Relaxed structures: P4/mbm Hf3Si2(100) on P-3m1 BaMg2Bi2(0001)

5 cells of Hf3Si2(100) on 6 of BaMg2Bi2(0001), with [012] along [11-20]; the film is strained by +1.1% and −4.6% in the plane and +1.5% along its normal. The learned potential PET-MAD placed the film on the substrate, for up to three pairs of terminations. DFT then relaxed up to 6 Å on each side of the interface, with the rest of the substrate held and the rest of the film rigid, and the same atoms of each slab alone.

The interface (18 Ba, 36 Bi, 60 Hf, 36 Mg and 40 Si atoms), relaxed in r2SCAN+rVV10:
190
Lattice="-9.721 0 0 2.4302 -12.6279 0 0 0 50.4" pbc="T T F"
Mg -4.864 -11.222 6.604
Mg -0.003 -11.222 6.604
Mg -7.294 -7.013 6.604
Mg -2.433 -7.013 6.604
Mg -4.864 -2.804 6.604
Mg -0.003 -2.804 6.604
Bi -7.291 -9.82 7.156
Bi -2.431 -9.82 7.156
Bi -4.861 -5.611 7.156
Bi -0.001 -5.611 7.156
Bi -7.291 -1.402 7.156
Bi -2.431 -1.402 7.156
Ba -7.288 -12.624 9.457
Ba -2.428 -12.624 9.457
Ba -4.858 -8.415 9.457
Ba 0.003 -8.415 9.457
Ba -7.288 -4.206 9.457
Ba -2.428 -4.206 9.457
Bi -4.86 -11.225 11.66
Bi 0 -11.225 11.66
Bi -7.291 -7.016 11.66
Bi -2.43 -7.016 11.66
Bi -4.861 -2.806 11.66
Bi 0 -2.806 11.66
Mg -7.291 -9.822 12.591
Mg -2.43 -9.822 12.591
Mg -4.861 -5.612 12.591
Mg 0 -5.612 12.591
Mg -7.291 -1.403 12.591
Mg -2.43 -1.403 12.591
Mg -4.86 -11.225 14.606
Mg 0 -11.225 14.606
Mg -7.291 -7.016 14.606
Mg -2.43 -7.016 14.606
Mg -4.861 -2.806 14.606
Mg 0 -2.806 14.606
Bi -7.291 -9.822 15.538
Bi -2.43 -9.822 15.538
Bi -4.861 -5.612 15.538
Bi 0 -5.612 15.538
Bi -7.291 -1.403 15.538
Bi -2.43 -1.403 15.538
Ba -4.86 -8.419 17.723
Ba 0 -8.419 17.723
Ba -7.291 -4.209 17.723
Ba -2.43 -4.209 17.723
Ba -4.861 0 17.723
Ba 0 0 17.723
Bi -4.86 -11.225 19.908
Bi 0 -11.225 19.908
Bi -7.291 -7.016 19.908
Bi -2.43 -7.016 19.908
Bi -4.861 -2.806 19.908
Bi 0 -2.806 19.908
Mg -7.291 -9.822 20.84
Mg -2.43 -9.822 20.84
Mg -4.861 -5.612 20.84
Mg 0 -5.612 20.84
Mg -7.291 -1.403 20.84
Mg -2.43 -1.403 20.84
Mg -4.86 -11.225 22.854
Mg 0 -11.225 22.854
Mg -7.291 -7.016 22.854
Mg -2.43 -7.016 22.854
Mg -4.861 -2.806 22.854
Mg 0 -2.806 22.854
Bi -7.291 -9.822 23.786
Bi -2.43 -9.822 23.786
Bi -4.861 -5.612 23.786
Bi 0 -5.612 23.786
Bi -7.291 -1.403 23.786
Bi -2.43 -1.403 23.786
Ba -4.891 -8.339 25.933
Ba -2.474 -4.292 25.921
Ba -7.329 -4.221 25.895
Ba -4.794 -0.066 25.891
Ba -0.006 -0.003 25.903
Ba -0.019 -8.41 26.236
Bi -4.606 -11.19 27.93
Bi -0.241 -2.99 28.017
Bi -7.31 -6.86 28.167
Bi -4.595 -2.739 28.29
Bi -2.3 -6.747 28.604
Bi 0.926 -10.725 28.886
Mg -4.885 -5.53 29.173
Mg -7.368 -3.274 29.374
Mg -8.981 -0.681 29.384
Mg -2.091 -10.756 29.474
Mg -2.347 -0.878 29.507
Mg -4.6 -8.481 29.608
Hf 0.111 -6.239 30.501
Hf -2.393 -3.815 30.468
Hf -7.497 -8.642 30.604
Hf -5.269 -1.037 30.645
Hf -4.97 -11.297 30.76
Si -0.835 -11.951 31.506
Si -3.094 -9.411 31.536
Si -5.678 -6.741 31.502
Si -0.734 -1.868 31.489
Si -7.986 -4.37 31.602
Hf -2.987 -6.596 31.728
Hf 1.875 -11.731 31.805
Hf -0.468 -9.159 31.795
Hf -5.363 -4.007 31.857
Hf -7.876 -1.566 32.018
Hf -5.366 -9.092 32.882
Hf -0.517 -4.119 32.918
Hf -2.979 -1.595 32.867
Hf -2.997 -11.686 32.988
Hf -7.824 -6.651 32.983
Si 1.702 -9.405 33.243
Si -0.759 -6.864 33.186
Si -3.166 -4.354 33.203
Si -5.67 -11.866 33.316
Si -5.618 -1.797 33.294
Hf -0.153 -11.286 34.121
Hf -2.579 -8.736 34.144
Hf -4.999 -6.215 34.138
Hf -7.439 -3.707 34.186
Hf -0.201 -1.15 34.171
Si -4.438 -10.629 35.029
Si -6.846 -8.13 35.018
Si 0.426 -5.603 35.02
Si -1.998 -3.081 34.99
Si -4.417 -0.556 35.026
Hf 0.202 -8.37 35.332
Hf -2.228 -5.854 35.33
Hf -4.648 -3.33 35.343
Hf -7.097 -10.881 35.38
Hf -7.09 -0.783 35.378
Hf -2.223 -10.891 36.456
Hf -4.653 -8.365 36.456
Hf -7.083 -5.84 36.456
Hf 0.207 -3.314 36.456
Hf -2.223 -0.788 36.456
Si 0.433 -10.653 36.811
Si -1.997 -8.128 36.811
Si -4.427 -5.602 36.811
Si -6.857 -3.076 36.811
Si -9.288 -0.551 36.811
Hf -5.018 -11.276 37.681
Hf -7.448 -8.751 37.681
Hf -0.158 -6.225 37.681
Hf -2.588 -3.699 37.681
Hf -5.018 -1.174 37.681
Si -0.751 -11.898 38.552
Si -3.181 -9.372 38.552
Si -5.611 -6.846 38.552
Si -8.041 -4.321 38.552
Si -0.751 -1.795 38.552
Hf 1.916 -11.653 38.889
Hf -0.514 -9.128 38.889
Hf -2.944 -6.602 38.889
Hf -5.375 -4.077 38.889
Hf -7.805 -1.551 38.889
Hf -2.96 -11.663 39.985
Hf -5.39 -9.138 39.985
Hf -7.821 -6.612 39.985
Hf -0.53 -4.087 39.985
Hf -2.96 -1.561 39.985
Si -5.615 -11.911 40.365
Si 1.675 -9.385 40.365
Si -0.755 -6.859 40.365
Si -3.185 -4.334 40.365
Si -5.615 -1.808 40.365
Hf -0.16 -11.274 41.172
Hf -2.59 -8.749 41.172
Hf -5.021 -6.223 41.172
Hf -7.451 -3.698 41.172
Hf -0.16 -1.172 41.172
Si -4.426 -10.628 42.092
Si -6.857 -8.102 42.092
Si 0.434 -5.577 42.092
Si -1.996 -3.051 42.092
Si -4.426 -0.526 42.092
Hf -7.087 -10.905 42.468
Hf 0.204 -8.379 42.468
Hf -2.226 -5.854 42.468
Hf -4.656 -3.328 42.468
Hf -7.087 -0.803 42.468
Hf -2.167 -10.802 43.414
Hf -4.597 -8.276 43.414
Hf -7.027 -5.75 43.414
Hf 0.264 -3.225 43.414
Hf -2.167 -0.699 43.414
Si 0.388 -10.711 43.824
Si -2.043 -8.185 43.824
Si -4.473 -5.66 43.824
Si -6.903 -3.134 43.824
Si -9.333 -0.609 43.824

The strained slab of P4/mbm Hf3Si2(100) alone (60 Hf and 40 Si atoms), relaxed in r2SCAN+rVV10:
100
Lattice="-9.721 0 0 2.4302 -12.6279 0 0 0 26.88" pbc="T T F"
Hf -4.985 -11.322 6.905
Hf -7.415 -8.796 6.905
Hf -0.124 -6.27 6.905
Hf -2.554 -3.745 6.905
Hf -4.985 -1.219 6.905
Si -0.756 -11.908 7.589
Si -3.186 -9.382 7.589
Si -5.616 -6.857 7.589
Si -8.047 -4.331 7.589
Si -0.756 -1.805 7.589
Hf 1.893 -11.69 7.986
Hf -0.537 -9.164 7.986
Hf -2.967 -6.639 7.986
Hf -5.397 -4.113 7.986
Hf -7.828 -1.587 7.986
Hf -2.951 -11.691 9.089
Hf -5.382 -9.165 9.089
Hf -7.812 -6.64 9.089
Hf -0.521 -4.114 9.089
Hf -2.951 -1.589 9.089
Si -5.615 -11.926 9.428
Si 1.676 -9.4 9.428
Si -0.754 -6.875 9.428
Si -3.185 -4.349 9.428
Si -5.615 -1.823 9.428
Hf -0.16 -11.286 10.312
Hf -2.591 -8.76 10.312
Hf -5.021 -6.235 10.312
Hf -7.451 -3.709 10.312
Hf -0.16 -1.184 10.312
Si -4.42 -10.659 11.182
Si -6.85 -8.133 11.182
Si 0.44 -5.608 11.182
Si -1.99 -3.082 11.182
Si -4.42 -0.557 11.182
Hf -7.083 -10.906 11.518
Hf 0.208 -8.38 11.518
Hf -2.223 -5.855 11.518
Hf -4.653 -3.329 11.518
Hf -7.083 -0.804 11.518
Hf -2.216 -10.898 12.621
Hf -4.646 -8.372 12.621
Hf -7.076 -5.846 12.621
Hf 0.214 -3.321 12.621
Hf -2.216 -0.795 12.621
Si 0.44 -10.66 12.976
Si -1.99 -8.134 12.976
Si -4.42 -5.609 12.976
Si -6.851 -3.083 12.976
Si -9.281 -0.558 12.976
Hf -5.011 -11.283 13.846
Hf -7.441 -8.757 13.846
Hf -0.151 -6.232 13.846
Hf -2.581 -3.706 13.846
Hf -5.011 -1.181 13.846
Si -0.744 -11.904 14.717
Si -3.174 -9.379 14.717
Si -5.604 -6.853 14.717
Si -8.034 -4.328 14.717
Si -0.744 -1.802 14.717
Hf 1.923 -11.66 15.055
Hf -0.507 -9.134 15.055
Hf -2.937 -6.609 15.055
Hf -5.367 -4.083 15.055
Hf -7.798 -1.558 15.055
Hf -2.953 -11.67 16.15
Hf -5.383 -9.144 16.15
Hf -7.814 -6.619 16.15
Hf -0.523 -4.093 16.15
Hf -2.953 -1.568 16.15
Si -5.608 -11.917 16.53
Si 1.682 -9.392 16.53
Si -0.748 -6.866 16.53
Si -3.178 -4.341 16.53
Si -5.608 -1.815 16.53
Hf -0.153 -11.281 17.337
Hf -2.583 -8.756 17.337
Hf -5.014 -6.23 17.337
Hf -7.444 -3.704 17.337
Hf -0.153 -1.179 17.337
Si -4.419 -10.635 18.257
Si -6.85 -8.109 18.257
Si 0.441 -5.584 18.257
Si -1.989 -3.058 18.257
Si -4.419 -0.532 18.257
Hf -7.079 -10.912 18.634
Hf 0.211 -8.386 18.634
Hf -2.219 -5.861 18.634
Hf -4.649 -3.335 18.634
Hf -7.079 -0.809 18.634
Hf -2.16 -10.808 19.579
Hf -4.59 -8.283 19.579
Hf -7.02 -5.757 19.579
Hf 0.271 -3.232 19.579
Hf -2.16 -0.706 19.579
Si 0.395 -10.718 19.989
Si -2.036 -8.192 19.989
Si -4.466 -5.667 19.989
Si -6.896 -3.141 19.989
Si -9.326 -0.615 19.989

The interface (18 Ba, 36 Bi, 60 Hf, 36 Mg and 40 Si atoms), relaxed in r2SCAN+rVV10:
190
Lattice="-9.721 0 0 2.4302 -12.6279 0 0 0 50.4" pbc="T T F"
Mg -4.864 -11.222 6.654
Mg -0.003 -11.222 6.654
Mg -7.294 -7.013 6.654
Mg -2.433 -7.013 6.654
Mg -4.864 -2.804 6.654
Mg -0.003 -2.804 6.654
Bi -7.291 -9.82 7.206
Bi -2.431 -9.82 7.206
Bi -4.861 -5.611 7.206
Bi -0.001 -5.611 7.206
Bi -7.291 -1.402 7.206
Bi -2.431 -1.402 7.206
Ba -7.288 -12.624 9.507
Ba -2.428 -12.624 9.507
Ba -4.858 -8.415 9.507
Ba 0.003 -8.415 9.507
Ba -7.288 -4.206 9.507
Ba -2.428 -4.206 9.507
Bi -4.86 -11.225 11.71
Bi 0 -11.225 11.71
Bi -7.291 -7.016 11.71
Bi -2.43 -7.016 11.71
Bi -4.861 -2.806 11.71
Bi 0 -2.806 11.71
Mg -7.291 -9.822 12.641
Mg -2.43 -9.822 12.641
Mg -4.861 -5.612 12.641
Mg 0 -5.612 12.641
Mg -7.291 -1.403 12.641
Mg -2.43 -1.403 12.641
Mg -4.86 -11.225 14.656
Mg 0 -11.225 14.656
Mg -7.291 -7.016 14.656
Mg -2.43 -7.016 14.656
Mg -4.861 -2.806 14.656
Mg 0 -2.806 14.656
Bi -7.291 -9.822 15.588
Bi -2.43 -9.822 15.588
Bi -4.861 -5.612 15.588
Bi 0 -5.612 15.588
Bi -7.291 -1.403 15.588
Bi -2.43 -1.403 15.588
Ba -4.86 -8.419 17.773
Ba 0 -8.419 17.773
Ba -7.291 -4.209 17.773
Ba -2.43 -4.209 17.773
Ba -4.861 0 17.773
Ba 0 0 17.773
Bi -4.86 -11.225 19.958
Bi 0 -11.225 19.958
Bi -7.291 -7.016 19.958
Bi -2.43 -7.016 19.958
Bi -4.861 -2.806 19.958
Bi 0 -2.806 19.958
Mg -7.291 -9.822 20.89
Mg -2.43 -9.822 20.89
Mg -4.861 -5.612 20.89
Mg 0 -5.612 20.89
Mg -7.291 -1.403 20.89
Mg -2.43 -1.403 20.89
Mg -4.86 -11.225 22.904
Mg 0 -11.225 22.904
Mg -7.291 -7.016 22.904
Mg -2.43 -7.016 22.904
Mg -4.861 -2.806 22.904
Mg 0 -2.806 22.904
Bi -7.291 -9.822 23.836
Bi -2.43 -9.822 23.836
Bi -4.861 -5.612 23.836
Bi 0 -5.612 23.836
Bi -7.291 -1.403 23.836
Bi -2.43 -1.403 23.836
Ba -4.782 -8.512 25.927
Ba 0.039 -8.379 25.917
Ba -2.468 -12.624 26.024
Ba -7.252 -4.069 25.985
Ba -0.036 -0.051 25.966
Ba -2.619 -4.225 26.261
Bi -6.977 -6.973 27.865
Bi -0.046 -11.234 27.962
Bi -0.277 -2.839 28.207
Bi -4.907 -11.359 28.328
Mg 0.444 -5.648 28.519
Bi -4.93 -2.348 28.672
Mg -2.362 -9.693 28.83
Mg -7.603 -9.642 28.92
Bi -2.279 -6.645 29.257
Mg -7.664 -2.088 29.739
Mg -5.371 -5.101 29.751
Mg 1.998 -12.503 29.864
Hf -2.927 -12.477 30.783
Hf -2.838 -2.341 30.838
Hf -7.636 -7.318 30.895
Hf -5.341 -9.962 30.956
Hf -0.548 -4.746 31.003
Si -0.318 -12.243 31.236
Si -7.611 -4.566 31.193
Si -4.949 -7.313 31.257
Si -0.206 -2.072 31.349
Si -2.669 -9.72 31.356
Hf 1.553 -10.214 32.049
Hf -0.817 -7.78 31.988
Hf -5.687 -2.762 31.994
Hf -3.262 -5.285 32.07
Hf -8.108 -0.199 32.115
Si 0.996 -5.892 32.932
Si -3.886 -0.873 32.918
Si -3.849 -10.988 32.962
Si -6.285 -8.408 32.973
Si -1.456 -3.328 33.019
Hf -1.208 -10.744 33.338
Hf -6.056 -5.656 33.251
Hf -8.509 -3.147 33.344
Hf -1.244 -0.588 33.349
Hf -3.637 -8.229 33.398
Hf -6.065 -10.697 34.382
Hf 1.222 -8.168 34.366
Hf -1.207 -5.649 34.37
Hf -3.655 -3.126 34.39
Hf -6.068 -0.63 34.387
Si 1.005 -10.93 34.744
Si -1.409 -8.422 34.743
Si -3.872 -5.887 34.745
Si -6.287 -3.381 34.731
Si -8.732 -0.835 34.755
Hf -3.26 -10.336 35.63
Hf -5.71 -7.785 35.626
Hf -8.129 -5.273 35.614
Hf -0.849 -2.738 35.64
Hf -3.279 -0.224 35.625
Si -5.106 -12.214 36.487
Si -7.536 -9.688 36.487
Si -0.245 -7.162 36.487
Si -2.675 -4.637 36.487
Si -5.106 -2.111 36.487
Hf 1.957 -12.452 36.84
Hf -0.473 -9.927 36.84
Hf -2.903 -7.401 36.84
Hf -5.333 -4.875 36.84
Hf -7.764 -2.35 36.84
Hf -2.902 -12.451 37.936
Hf -5.332 -9.926 37.936
Hf -7.762 -7.4 37.936
Hf -0.471 -4.875 37.936
Hf -2.901 -2.349 37.936
Si -0.245 -12.214 38.291
Si -2.676 -9.688 38.291
Si -5.106 -7.163 38.291
Si -7.536 -4.637 38.291
Si -0.245 -2.111 38.291
Hf 1.587 -10.319 39.139
Hf -0.843 -7.794 39.139
Hf -3.273 -5.268 39.139
Hf -5.703 -2.743 39.139
Hf -8.134 -0.217 39.139
Si -3.863 -10.947 40.015
Si -6.293 -8.422 40.015
Si 0.998 -5.896 40.015
Si -1.432 -3.371 40.015
Si -3.863 -0.845 40.015
Hf -1.221 -10.716 40.387
Hf -3.652 -8.19 40.387
Hf -6.082 -5.665 40.387
Hf -8.512 -3.139 40.387
Hf -1.221 -0.614 40.387
Hf -6.078 -10.731 41.42
Hf 1.213 -8.206 41.42
Hf -1.218 -5.68 41.42
Hf -3.648 -3.154 41.42
Hf -6.078 -0.629 41.42
Si 0.989 -10.948 41.799
Si -1.441 -8.422 41.799
Si -3.871 -5.897 41.799
Si -6.301 -3.371 41.799
Si -8.732 -0.846 41.799
Hf -3.3 -10.287 42.734
Hf -5.731 -7.762 42.734
Hf -8.161 -5.236 42.734
Hf -0.87 -2.71 42.734
Hf -3.3 -0.185 42.734
Si -5.085 -12.268 43.52
Si -7.515 -9.743 43.52
Si -0.224 -7.217 43.52
Si -2.655 -4.692 43.52
Si -5.085 -2.166 43.52
Hf 1.963 -12.436 43.805
Hf -0.467 -9.911 43.805
Hf -2.897 -7.385 43.805
Hf -5.328 -4.86 43.805
Hf -7.758 -2.334 43.805

The strained slab of P4/mbm Hf3Si2(100) alone (60 Hf and 40 Si atoms), relaxed in r2SCAN+rVV10:
100
Lattice="-9.721 0 0 2.4302 -12.6279 0 0 0 25.92" pbc="T T F"
Hf -2.9 -12.437 6.517
Hf -5.333 -9.912 6.519
Hf -7.76 -7.385 6.516
Hf -0.472 -4.861 6.518
Hf -2.901 -2.334 6.517
Si -0.237 -12.267 6.793
Si -2.67 -9.741 6.793
Si -5.097 -7.217 6.793
Si -7.53 -4.689 6.793
Si -0.238 -2.165 6.793
Hf 1.567 -10.289 7.638
Hf -0.857 -7.77 7.638
Hf -3.292 -5.24 7.638
Hf -5.722 -2.714 7.638
Hf -8.149 -0.193 7.638
Si -3.867 -10.941 8.53
Si -6.297 -8.415 8.53
Si 0.994 -5.891 8.53
Si -1.437 -3.364 8.53
Si -3.867 -0.839 8.53
Hf -1.209 -10.722 8.9
Hf -3.64 -8.196 8.9
Hf -6.069 -5.67 8.9
Hf -8.5 -3.146 8.9
Hf -1.209 -0.619 8.9
Hf -6.069 -10.697 9.951
Hf 1.222 -8.171 9.953
Hf -1.209 -5.646 9.952
Hf -3.639 -3.12 9.952
Hf -6.069 -0.594 9.952
Si 0.999 -10.944 10.316
Si -1.431 -8.418 10.316
Si -3.861 -5.893 10.316
Si -6.292 -3.367 10.316
Si -8.722 -0.842 10.316
Hf -3.27 -10.316 11.194
Hf -5.7 -7.79 11.194
Hf -8.131 -5.265 11.194
Hf -0.84 -2.739 11.194
Hf -3.27 -0.214 11.194
Si -5.103 -12.207 12.06
Si -7.533 -9.682 12.06
Si -0.242 -7.156 12.06
Si -2.672 -4.631 12.06
Si -5.103 -2.105 12.06
Hf 1.96 -12.446 12.413
Hf -0.47 -9.92 12.413
Hf -2.9 -7.395 12.413
Hf -5.331 -4.869 12.413
Hf -7.761 -2.344 12.413
Hf -2.899 -12.445 13.509
Hf -5.329 -9.919 13.509
Hf -7.759 -7.394 13.509
Hf -0.468 -4.868 13.509
Hf -2.899 -2.343 13.509
Si -0.242 -12.207 13.864
Si -2.673 -9.682 13.864
Si -5.103 -7.156 13.864
Si -7.533 -4.631 13.864
Si -0.242 -2.105 13.864
Hf 1.59 -10.313 14.712
Hf -0.84 -7.787 14.712
Hf -3.27 -5.262 14.712
Hf -5.701 -2.736 14.712
Hf -8.131 -0.211 14.712
Si -3.86 -10.941 15.588
Si -6.29 -8.415 15.588
Si 1.001 -5.89 15.588
Si -1.43 -3.364 15.588
Si -3.86 -0.839 15.588
Hf -1.218 -10.71 15.96
Hf -3.649 -8.184 15.96
Hf -6.079 -5.658 15.96
Hf -8.509 -3.133 15.96
Hf -1.218 -0.607 15.96
Hf -6.075 -10.725 16.994
Hf 1.216 -8.199 16.994
Hf -1.215 -5.674 16.994
Hf -3.645 -3.148 16.994
Hf -6.075 -0.622 16.994
Si 0.992 -10.941 17.372
Si -1.438 -8.416 17.372
Si -3.868 -5.89 17.372
Si -6.298 -3.365 17.372
Si -8.729 -0.839 17.372
Hf -3.297 -10.281 18.307
Hf -5.728 -7.755 18.307
Hf -8.158 -5.23 18.307
Hf -0.867 -2.704 18.307
Hf -3.297 -0.178 18.307
Si -5.082 -12.262 19.093
Si -7.512 -9.736 19.093
Si -0.221 -7.211 19.093
Si -2.652 -4.685 19.093
Si -5.082 -2.16 19.093
Hf 1.966 -12.43 19.378
Hf -0.464 -9.904 19.378
Hf -2.894 -7.379 19.378
Hf -5.325 -4.853 19.378
Hf -7.755 -2.328 19.378

The interface (18 Ba, 36 Bi, 60 Hf, 36 Mg and 40 Si atoms), relaxed in r2SCAN+rVV10:
190
Lattice="-9.721 0 0 2.4302 -12.6279 0 0 0 50.4" pbc="T T F"
Mg -4.864 -11.222 6.502
Mg -0.003 -11.222 6.502
Mg -7.294 -7.013 6.502
Mg -2.433 -7.013 6.502
Mg -4.864 -2.804 6.502
Mg -0.003 -2.804 6.502
Bi -7.291 -9.82 7.054
Bi -2.431 -9.82 7.054
Bi -4.861 -5.611 7.054
Bi -0.001 -5.611 7.054
Bi -7.291 -1.402 7.054
Bi -2.431 -1.402 7.054
Ba -7.288 -12.624 9.355
Ba -2.428 -12.624 9.355
Ba -4.858 -8.415 9.355
Ba 0.003 -8.415 9.355
Ba -7.288 -4.206 9.355
Ba -2.428 -4.206 9.355
Bi -4.86 -11.225 11.558
Bi 0 -11.225 11.558
Bi -7.291 -7.016 11.558
Bi -2.43 -7.016 11.558
Bi -4.861 -2.806 11.558
Bi 0 -2.806 11.558
Mg -7.291 -9.822 12.489
Mg -2.43 -9.822 12.489
Mg -4.861 -5.612 12.489
Mg 0 -5.612 12.489
Mg -7.291 -1.403 12.489
Mg -2.43 -1.403 12.489
Mg -4.86 -11.225 14.504
Mg 0 -11.225 14.504
Mg -7.291 -7.016 14.504
Mg -2.43 -7.016 14.504
Mg -4.861 -2.806 14.504
Mg 0 -2.806 14.504
Bi -7.291 -9.822 15.436
Bi -2.43 -9.822 15.436
Bi -4.861 -5.612 15.436
Bi 0 -5.612 15.436
Bi -7.291 -1.403 15.436
Bi -2.43 -1.403 15.436
Ba -4.86 -8.419 17.621
Ba 0 -8.419 17.621
Ba -7.291 -4.209 17.621
Ba -2.43 -4.209 17.621
Ba -4.861 0 17.621
Ba 0 0 17.621
Bi -4.86 -11.225 19.806
Bi 0 -11.225 19.806
Bi -7.291 -7.016 19.806
Bi -2.43 -7.016 19.806
Bi -4.861 -2.806 19.806
Bi 0 -2.806 19.806
Mg -7.291 -9.822 20.738
Mg -2.43 -9.822 20.738
Mg -4.861 -5.612 20.738
Mg 0 -5.612 20.738
Mg -7.291 -1.403 20.738
Mg -2.43 -1.403 20.738
Mg -4.86 -11.225 22.752
Mg 0 -11.225 22.752
Mg -7.291 -7.016 22.752
Mg -2.43 -7.016 22.752
Mg -4.861 -2.806 22.752
Mg 0 -2.806 22.752
Bi -7.291 -9.822 23.684
Bi -2.43 -9.822 23.684
Bi -4.861 -5.612 23.684
Bi 0 -5.612 23.684
Bi -7.291 -1.403 23.684
Bi -2.43 -1.403 23.684
Ba -7.217 -4.174 25.726
Ba 2.355 -12.523 25.809
Ba -4.728 -8.387 25.802
Ba -0.044 -8.457 25.909
Ba -2.577 -4.278 25.882
Ba -4.807 -0.076 26.097
Bi 0 -2.787 27.385
Bi -7.232 -6.992 27.515
Bi -2.398 -6.973 28.31
Bi -4.963 -12.036 28.529
Mg -7.004 -9.675 28.522
Bi -5.081 -3.012 28.532
Bi 0.24 -11.156 28.736
Mg 0.176 -5.334 28.67
Mg -2.287 -1.886 28.906
Mg -5.106 -6.304 29.377
Mg -1.967 -9.447 29.664
Mg -9.075 -1.753 29.907
Si -3.71 -11.131 30.811
Si -6.194 -8.61 30.838
Si -1.254 -3.682 30.816
Si 1.213 -6.312 30.875
Si -3.719 -1.049 30.95
Hf -6.266 -1.271 31.111
Hf -6.375 -11.316 31.163
Hf 0.936 -8.982 31.184
Hf -1.431 -6.347 31.16
Hf -3.872 -3.766 31.177
Hf -1.458 -11.404 32.201
Hf -3.956 -8.851 32.224
Hf -8.73 -3.935 32.214
Hf -1.497 -1.34 32.226
Hf -6.329 -6.362 32.301
Si -8.516 -1.065 32.527
Si 1.188 -11.194 32.64
Si -1.248 -8.619 32.58
Si -3.665 -6.087 32.589
Si -6.095 -3.571 32.6
Hf -4.278 -11.809 33.424
Hf -6.714 -9.283 33.49
Hf 0.581 -6.765 33.506
Hf -1.831 -4.242 33.479
Hf -4.29 -1.707 33.499
Si -0.002 -12.431 34.337
Si -2.446 -9.904 34.285
Si -4.852 -7.371 34.335
Si -7.281 -4.838 34.34
Si 0.014 -2.342 34.279
Hf -7.061 -12.198 34.679
Hf 0.211 -9.668 34.684
Hf -2.21 -7.145 34.68
Hf -4.634 -4.61 34.686
Hf -7.069 -2.085 34.673
Hf -2.205 -12.18 35.746
Hf -2.191 -2.085 35.75
Hf -4.634 -9.666 35.752
Hf -7.058 -7.134 35.761
Hf 0.232 -4.606 35.762
Si -4.86 -12.424 36.122
Si -7.29 -9.899 36.122
Si 0.001 -7.373 36.122
Si -2.43 -4.848 36.122
Si -4.86 -2.322 36.122
Hf 0.592 -11.802 36.992
Hf -1.839 -9.276 36.992
Hf -4.269 -6.75 36.992
Hf -6.699 -4.225 36.992
Hf -9.129 -1.699 36.992
Si -3.676 -11.18 37.863
Si -6.106 -8.655 37.863
Si -8.537 -6.129 37.863
Si -1.246 -3.603 37.863
Si -3.676 -1.078 37.863
Hf -6.335 -11.419 38.214
Hf 0.956 -8.894 38.214
Hf -1.474 -6.368 38.214
Hf -3.904 -3.843 38.214
Hf -6.335 -1.317 38.214
Hf -1.476 -11.42 39.3
Hf -3.906 -8.895 39.3
Hf -6.336 -6.369 39.3
Hf -8.766 -3.843 39.3
Hf -1.476 -1.318 39.3
Si 1.182 -11.181 39.645
Si -1.248 -8.655 39.645
Si -3.678 -6.129 39.645
Si -6.109 -3.604 39.645
Si -8.539 -1.078 39.645
Hf -4.268 -11.801 40.523
Hf -6.698 -9.275 40.523
Hf 0.593 -6.75 40.523
Hf -1.838 -4.224 40.523
Hf -4.268 -1.698 40.523
Si -0.011 -12.441 41.393
Si -2.442 -9.915 41.393
Si -4.872 -7.39 41.393
Si -7.302 -4.864 41.393
Si -0.011 -2.338 41.393
Hf -7.067 -12.205 41.733
Hf 0.223 -9.68 41.733
Hf -2.207 -7.154 41.733
Hf -4.637 -4.628 41.733
Hf -7.067 -2.103 41.733
Hf -2.201 -12.175 42.839
Hf -4.632 -9.649 42.839
Hf -7.062 -7.124 42.839
Hf 0.229 -4.598 42.839
Hf -2.201 -2.073 42.839
Si -4.85 -12.404 43.209
Si -7.28 -9.879 43.209
Si 0.011 -7.353 43.209
Si -2.42 -4.827 43.209
Si -4.85 -2.302 43.209
Hf 0.646 -11.793 43.944
Hf -1.785 -9.267 43.944
Hf -4.215 -6.742 43.944
Hf -6.645 -4.216 43.944
Hf -9.075 -1.69 43.944
